Relaxed structures from a DFT study of Al(C2H5)3F adsorbed on Al-terminated γ-TiAl(110)

They can include metastable forms and reference structures, such as a clean host or a free molecule. Learned potentials proposed many of the starting structures, and made any amorphous part.

A slab (Al49C6FH15Ti36), relaxed in rev-vdW-DF2 with the first 48 atoms held:
107
Lattice="12.1905 0 0 -4.0635 11.2331 0 0 0 27.5" pbc="T T F"
Al 0 1.404 6
Al 4.064 1.404 6
Al 8.127 1.404 6
Al 0 4.212 6
Al 4.064 4.212 6
Al 8.127 4.212 6
Al 0 7.021 6
Al 4.064 7.021 6
Al 8.127 7.021 6
Al 0 9.829 6
Al 4.064 9.829 6
Al 8.127 9.829 6
Ti 2.032 0 7.404
Ti 6.095 0 7.404
Ti 10.159 0 7.404
Ti 2.032 2.808 7.404
Ti 6.095 2.808 7.404
Ti 10.159 2.808 7.404
Ti -2.032 5.617 7.404
Ti 2.032 5.617 7.404
Ti 6.095 5.617 7.404
Ti -2.032 8.425 7.404
Ti 2.032 8.425 7.404
Ti 6.095 8.425 7.404
Al 0 1.404 8.808
Al 4.064 1.404 8.808
Al 8.127 1.404 8.808
Al 0 4.212 8.808
Al 4.064 4.212 8.808
Al 8.127 4.212 8.808
Al 0 7.021 8.808
Al 4.064 7.021 8.808
Al 8.127 7.021 8.808
Al 0 9.829 8.808
Al 4.064 9.829 8.808
Al 8.127 9.829 8.808
Ti 2.032 0 10.212
Ti 6.095 0 10.212
Ti 10.159 0 10.212
Ti 2.032 2.808 10.212
Ti 6.095 2.808 10.212
Ti 10.159 2.808 10.212
Ti -2.032 5.617 10.212
Ti 2.032 5.617 10.212
Ti 6.095 5.617 10.212
Ti -2.032 8.425 10.212
Ti 2.032 8.425 10.212
Ti 6.095 8.425 10.212
Al 0.009 1.408 11.647
Al 4.062 1.398 11.625
Al 8.119 1.407 11.647
Al 0.006 4.205 11.645
Al 4.065 4.223 11.622
Al 8.12 4.205 11.644
Al -0.002 7.011 11.636
Al 4.068 7.032 11.63
Al 8.125 7.018 11.636
Al -0.003 9.816 11.625
Al 4.064 9.842 11.64
Al 8.13 9.838 11.64
Ti 6.053 -0.001 13.048
Ti 2.051 5.62 13.041
Ti 6.083 5.624 13.041
Ti -2.043 8.411 13.041
Ti 2.033 8.425 13.034
Ti 6.105 8.445 13.046
Ti -1.994 11.232 13.049
Ti 10.162 0.02 13.075
Ti 2.094 2.808 13.053
Ti 6.034 2.807 13.053
Ti 10.158 2.802 13.084
Ti 10.152 5.598 13.059
Al -0.004 9.787 14.348
Al 0.056 1.413 14.385
Al 8.072 1.41 14.385
Al 0.036 4.206 14.374
Al 8.088 4.202 14.376
Al 0.006 7.005 14.362
Al 8.117 7.015 14.371
Al 4.068 7.05 14.356
Al 4.05 9.844 14.367
Al 8.144 9.84 14.372
Al 4.067 4.263 14.453
Al 4.062 1.376 14.57
F 4.061 1.329 16.391
H 3.14 3.985 16.379
H 4.988 3.984 16.381
H 1.137 1.53 17.04
H 6.984 1.524 17.042
C 4.063 4.116 16.992
H 4.065 6.333 17.046
H 1.021 3.196 17.628
H 7.104 3.189 17.631
C 4.064 5.452 17.722
C 1.093 2.145 17.959
C 7.029 2.138 17.961
Al 4.061 2.339 17.987
H 3.176 5.549 18.365
H 4.952 5.548 18.366
H 0.14 1.901 18.46
H 7.98 1.892 18.464
C 2.327 1.905 18.842
C 5.793 1.9 18.843
H 5.775 0.846 19.177
H 2.341 0.851 19.176
H 2.231 2.494 19.773
H 5.889 2.489 19.775

A slab (Al49C6FH15Ti36), relaxed in rev-vdW-DF2 with the first 48 atoms held:
107
Lattice="12.1905 0 0 -4.0635 11.2331 0 0 0 27.5" pbc="T T F"
Al 0 1.404 6
Al 4.064 1.404 6
Al 8.127 1.404 6
Al 0 4.212 6
Al 4.064 4.212 6
Al 8.127 4.212 6
Al 0 7.021 6
Al 4.064 7.021 6
Al 8.127 7.021 6
Al 0 9.829 6
Al 4.064 9.829 6
Al 8.127 9.829 6
Ti 2.032 0 7.404
Ti 6.095 0 7.404
Ti 10.159 0 7.404
Ti 2.032 2.808 7.404
Ti 6.095 2.808 7.404
Ti 10.159 2.808 7.404
Ti -2.032 5.617 7.404
Ti 2.032 5.617 7.404
Ti 6.095 5.617 7.404
Ti -2.032 8.425 7.404
Ti 2.032 8.425 7.404
Ti 6.095 8.425 7.404
Al 0 1.404 8.808
Al 4.064 1.404 8.808
Al 8.127 1.404 8.808
Al 0 4.212 8.808
Al 4.064 4.212 8.808
Al 8.127 4.212 8.808
Al 0 7.021 8.808
Al 4.064 7.021 8.808
Al 8.127 7.021 8.808
Al 0 9.829 8.808
Al 4.064 9.829 8.808
Al 8.127 9.829 8.808
Ti 2.032 0 10.212
Ti 6.095 0 10.212
Ti 10.159 0 10.212
Ti 2.032 2.808 10.212
Ti 6.095 2.808 10.212
Ti 10.159 2.808 10.212
Ti -2.032 5.617 10.212
Ti 2.032 5.617 10.212
Ti 6.095 5.617 10.212
Ti -2.032 8.425 10.212
Ti 2.032 8.425 10.212
Ti 6.095 8.425 10.212
Al 0.001 1.425 11.648
Al 4.061 1.399 11.624
Al 8.128 1.401 11.625
Al 4.072 4.213 11.642
Al 8.124 4.212 11.633
Al -0.002 7 11.647
Al 4.063 7.026 11.624
Al 8.13 7.024 11.625
Al -0.006 9.82 11.63
Al 4.063 9.829 11.631
Al 8.131 9.838 11.632
Al 0.002 4.212 11.665
Ti 2.024 0.009 13.04
Ti 10.166 0.015 13.044
Ti 6.111 2.8 13.014
Ti 6.11 5.626 13.015
Ti -2.029 8.414 13.042
Ti 2.016 8.411 13.039
Ti 6.104 8.442 13.027
Ti 2.025 11.217 13.026
Ti 2.087 2.824 13.098
Ti 10.106 2.825 13.089
Ti 2.088 5.6 13.098
Ti 10.109 5.598 13.086
Al 4.073 1.372 14.333
Al 8.101 1.383 14.348
Al 8.11 7.04 14.346
Al 4.075 7.056 14.332
Al 0.002 1.425 14.37
Al 0 4.212 14.398
Al -0.003 6.999 14.37
Al -0.006 9.817 14.357
Al 4.063 9.831 14.35
Al 8.129 9.839 14.361
Al 4.134 4.209 14.634
Al 8.028 4.213 14.56
H 5.34 3.28 16.543
F 7.838 4.238 16.455
H 5.351 5.148 16.493
C 4.762 4.22 16.628
H 6.498 7.361 17.008
H 6.222 1.159 17.218
H 7.976 1.372 17.336
H 3.017 5.116 17.553
H 3.07 3.35 17.664
C 3.689 4.259 17.714
C 7.05 1.302 17.934
Al 6.708 4.268 17.871
H 5.014 7.052 17.921
C 6.101 7.21 18.026
H 7.123 0.372 18.523
H 6.232 8.164 18.563
H 4.072 4.336 18.748
C 6.78 6.033 18.743
C 6.854 2.547 18.812
H 7.854 6.261 18.89
H 5.957 2.419 19.446
H 7.693 2.632 19.527
H 6.372 5.932 19.765

A slab (Al49C6FH15Ti36), relaxed in rev-vdW-DF2 with the first 48 atoms held:
107
Lattice="12.1905 0 0 -4.0635 11.2331 0 0 0 27.5" pbc="T T F"
Al 0 1.404 6
Al 4.064 1.404 6
Al 8.127 1.404 6
Al 0 4.212 6
Al 4.064 4.212 6
Al 8.127 4.212 6
Al 0 7.021 6
Al 4.064 7.021 6
Al 8.127 7.021 6
Al 0 9.829 6
Al 4.064 9.829 6
Al 8.127 9.829 6
Ti 2.032 0 7.404
Ti 6.095 0 7.404
Ti 10.159 0 7.404
Ti 2.032 2.808 7.404
Ti 6.095 2.808 7.404
Ti 10.159 2.808 7.404
Ti -2.032 5.617 7.404
Ti 2.032 5.617 7.404
Ti 6.095 5.617 7.404
Ti -2.032 8.425 7.404
Ti 2.032 8.425 7.404
Ti 6.095 8.425 7.404
Al 0 1.404 8.808
Al 4.064 1.404 8.808
Al 8.127 1.404 8.808
Al 0 4.212 8.808
Al 4.064 4.212 8.808
Al 8.127 4.212 8.808
Al 0 7.021 8.808
Al 4.064 7.021 8.808
Al 8.127 7.021 8.808
Al 0 9.829 8.808
Al 4.064 9.829 8.808
Al 8.127 9.829 8.808
Ti 2.032 0 10.212
Ti 6.095 0 10.212
Ti 10.159 0 10.212
Ti 2.032 2.808 10.212
Ti 6.095 2.808 10.212
Ti 10.159 2.808 10.212
Ti -2.032 5.617 10.212
Ti 2.032 5.617 10.212
Ti 6.095 5.617 10.212
Ti -2.032 8.425 10.212
Ti 2.032 8.425 10.212
Ti 6.095 8.425 10.212
Al 0.002 1.415 11.637
Al 4.065 1.407 11.636
Al 8.123 1.393 11.63
Al -0.006 4.22 11.645
Al 4.07 4.22 11.644
Al 8.125 4.202 11.622
Al -0.009 7.017 11.647
Al 4.072 7.018 11.647
Al 8.128 7.027 11.625
Al -0.003 9.82 11.64
Al 4.064 9.816 11.64
Al 8.13 9.842 11.625
Ti 2.043 0.014 13.041
Ti 10.158 0.001 13.035
Ti 6.106 2.801 13.039
Ti 10.138 2.805 13.043
Ti -2.069 8.426 13.049
Ti 6.138 8.426 13.049
Ti 2.021 11.213 13.045
Ti 2.039 2.827 13.059
Ti 2.033 5.623 13.084
Ti 6.155 5.618 13.051
Ti 10.096 5.616 13.055
Ti 2.028 8.405 13.075
Al 8.132 9.872 14.348
Al -0.005 1.42 14.362
Al 4.074 1.409 14.371
Al 8.12 1.375 14.356
Al -0.036 4.219 14.375
Al 4.103 4.223 14.375
Al -0.055 7.012 14.385
Al 4.119 7.015 14.385
Al -0.017 9.817 14.373
Al 4.077 9.814 14.366
Al 8.12 4.162 14.453
Al 8.131 7.049 14.57
H 9.015 4.418 16.395
H 7.167 4.464 16.364
F 8.138 7.096 16.39
H 8.023 2.093 17.043
C 8.077 4.309 16.991
H -1.127 6.768 17.044
H 5.221 7.015 17.036
H 5.044 5.343 17.593
C 8.031 2.973 17.72
H -1.069 5.114 17.672
C 5.15 6.386 17.943
Al 8.111 6.086 17.986
C -1.108 6.175 17.977
H 7.127 2.899 18.344
H 8.902 2.855 18.381
H 4.204 6.652 18.444
H -0.151 6.399 18.479
C -2.339 6.478 18.847
C 6.387 6.567 18.837
H -2.319 7.538 19.158
H 6.437 7.614 19.188
H 9.92 5.905 19.791
H 6.264 5.966 19.757

A slab (Al49C6FH15Ti36), relaxed in rev-vdW-DF2 with the first 48 atoms held:
107
Lattice="12.1905 0 0 -4.0635 11.2331 0 0 0 27.5" pbc="T T F"
Al 0 1.404 6
Al 4.064 1.404 6
Al 8.127 1.404 6
Al 0 4.212 6
Al 4.064 4.212 6
Al 8.127 4.212 6
Al 0 7.021 6
Al 4.064 7.021 6
Al 8.127 7.021 6
Al 0 9.829 6
Al 4.064 9.829 6
Al 8.127 9.829 6
Ti 2.032 0 7.404
Ti 6.095 0 7.404
Ti 10.159 0 7.404
Ti 2.032 2.808 7.404
Ti 6.095 2.808 7.404
Ti 10.159 2.808 7.404
Ti -2.032 5.617 7.404
Ti 2.032 5.617 7.404
Ti 6.095 5.617 7.404
Ti -2.032 8.425 7.404
Ti 2.032 8.425 7.404
Ti 6.095 8.425 7.404
Al 0 1.404 8.808
Al 4.064 1.404 8.808
Al 8.127 1.404 8.808
Al 0 4.212 8.808
Al 4.064 4.212 8.808
Al 8.127 4.212 8.808
Al 0 7.021 8.808
Al 4.064 7.021 8.808
Al 8.127 7.021 8.808
Al 0 9.829 8.808
Al 4.064 9.829 8.808
Al 8.127 9.829 8.808
Ti 2.032 0 10.212
Ti 6.095 0 10.212
Ti 10.159 0 10.212
Ti 2.032 2.808 10.212
Ti 6.095 2.808 10.212
Ti 10.159 2.808 10.212
Ti -2.032 5.617 10.212
Ti 2.032 5.617 10.212
Ti 6.095 5.617 10.212
Ti -2.032 8.425 10.212
Ti 2.032 8.425 10.212
Ti 6.095 8.425 10.212
Al 0 1.405 11.63
Al 4.067 1.413 11.631
Al 8.12 1.394 11.631
Al 0.001 4.209 11.626
Al 4.065 4.233 11.647
Al 8.123 4.208 11.624
Al -0.003 7.02 11.634
Al 8.135 7.021 11.642
Al 0.003 9.832 11.625
Al 4.061 9.808 11.648
Al 8.127 9.834 11.625
Al 4.066 7.021 11.665
Ti 2.042 0.017 13.027
Ti 2.043 2.823 13.042
Ti 6.087 2.817 13.039
Ti 10.15 2.792 13.026
Ti -2.018 5.608 13.014
Ti -2.017 8.433 13.015
Ti 2.031 11.221 13.044
Ti 6.079 11.22 13.039
Ti 1.981 5.634 13.088
Ti 6.151 5.633 13.097
Ti 1.979 8.406 13.089
Ti 6.151 8.411 13.097
Al 0 1.407 14.349
Al -0.023 4.189 14.345
Al 8.133 4.18 14.332
Al -0.022 9.846 14.349
Al 8.14 9.865 14.332
Al 4.065 1.413 14.361
Al 8.12 1.392 14.358
Al 4.067 4.234 14.37
Al 4.064 7.021 14.398
Al 4.059 9.808 14.37
Al -0.103 7.018 14.562
Al 8.194 7.026 14.632
H 9.41 6.078 16.487
F -0.3 6.999 16.459
C 8.815 7.001 16.627
H -2.803 7.946 16.551
H 10.583 3.864 17
H -0.255 9.892 17.331
H -2.016 10.055 17.252
H 7.073 6.087 17.539
C 7.738 6.948 17.708
H 7.113 7.853 17.662
H 9.089 4.158 17.902
Al -1.432 6.957 17.872
C -1.17 9.932 17.949
C 10.177 4.009 18.015
H -1.112 10.858 18.543
H 10.313 3.056 18.551
C -1.349 5.191 18.739
H 8.118 6.867 18.744
C -1.311 8.675 18.821
H -0.275 4.971 18.893
H -0.453 8.609 19.517
H -2.197 8.773 19.476
H -1.766 5.285 19.758

A slab (Al49C6FH15Ti36), relaxed in rev-vdW-DF2 with the first 48 atoms held:
107
Lattice="12.1905 0 0 -4.0635 11.2331 0 0 0 27.5" pbc="T T F"
Al 0 1.404 6
Al 4.064 1.404 6
Al 8.127 1.404 6
Al 0 4.212 6
Al 4.064 4.212 6
Al 8.127 4.212 6
Al 0 7.021 6
Al 4.064 7.021 6
Al 8.127 7.021 6
Al 0 9.829 6
Al 4.064 9.829 6
Al 8.127 9.829 6
Ti 2.032 0 7.404
Ti 6.095 0 7.404
Ti 10.159 0 7.404
Ti 2.032 2.808 7.404
Ti 6.095 2.808 7.404
Ti 10.159 2.808 7.404
Ti -2.032 5.617 7.404
Ti 2.032 5.617 7.404
Ti 6.095 5.617 7.404
Ti -2.032 8.425 7.404
Ti 2.032 8.425 7.404
Ti 6.095 8.425 7.404
Al 0 1.404 8.808
Al 4.064 1.404 8.808
Al 8.127 1.404 8.808
Al 0 4.212 8.808
Al 4.064 4.212 8.808
Al 8.127 4.212 8.808
Al 0 7.021 8.808
Al 4.064 7.021 8.808
Al 8.127 7.021 8.808
Al 0 9.829 8.808
Al 4.064 9.829 8.808
Al 8.127 9.829 8.808
Ti 2.032 0 10.212
Ti 6.095 0 10.212
Ti 10.159 0 10.212
Ti 2.032 2.808 10.212
Ti 6.095 2.808 10.212
Ti 10.159 2.808 10.212
Ti -2.032 5.617 10.212
Ti 2.032 5.617 10.212
Ti 6.095 5.617 10.212
Ti -2.032 8.425 10.212
Ti 2.032 8.425 10.212
Ti 6.095 8.425 10.212
Al 0.004 1.418 11.623
Al 4.061 1.396 11.64
Al 8.126 1.392 11.639
Al 0.002 4.223 11.636
Al 4.065 4.215 11.636
Al 8.123 4.201 11.63
Al -0.006 7.028 11.646
Al 4.07 7.028 11.643
Al 8.126 7.01 11.622
Al -0.009 9.825 11.649
Al 4.071 9.826 11.648
Al 8.128 9.835 11.624
Ti 1.995 0.003 13.047
Ti 10.198 0.004 13.043
Ti 2.042 2.823 13.041
Ti 6.087 2.788 13.047
Ti 10.158 2.81 13.033
Ti 6.105 5.607 13.037
Ti 10.137 5.613 13.045
Ti 6.151 8.425 13.048
Ti 2.039 5.636 13.06
Ti -2.094 8.423 13.057
Ti 2.033 8.431 13.082
Ti 2.03 11.214 13.075
Al 0.003 1.448 14.346
Al 4.047 1.393 14.373
Al 8.142 1.389 14.369
Al -0.006 4.228 14.363
Al 4.074 4.218 14.371
Al 8.122 4.182 14.357
Al -0.036 7.027 14.379
Al 4.104 7.03 14.377
Al -0.057 9.821 14.388
Al 4.123 9.824 14.389
Al 8.126 6.969 14.453
Al 8.13 9.858 14.544
H 7.1 7.199 16.296
H 8.941 7.302 16.446
F 8.121 9.911 16.352
C 7.978 7.125 16.981
H 8.112 4.913 17.063
H 9.965 0.152 17.293
H -1.445 9.79 17.427
H 5.249 8.932 17.549
C 7.988 5.796 17.724
Al 7.774 8.923 17.922
H -1.374 8.13 18.039
H 7.048 5.647 18.277
C -1.515 9.181 18.345
C 5.893 9.432 18.301
C 5.63 10.949 18.269
H 8.812 5.761 18.453
H 4.571 11.204 18.452
H 10.287 0.247 19.03
H -0.648 9.448 18.974
C -2.864 9.391 19.057
H 5.565 9.022 19.274
H -2.948 10.444 19.385
H -2.886 8.799 19.989
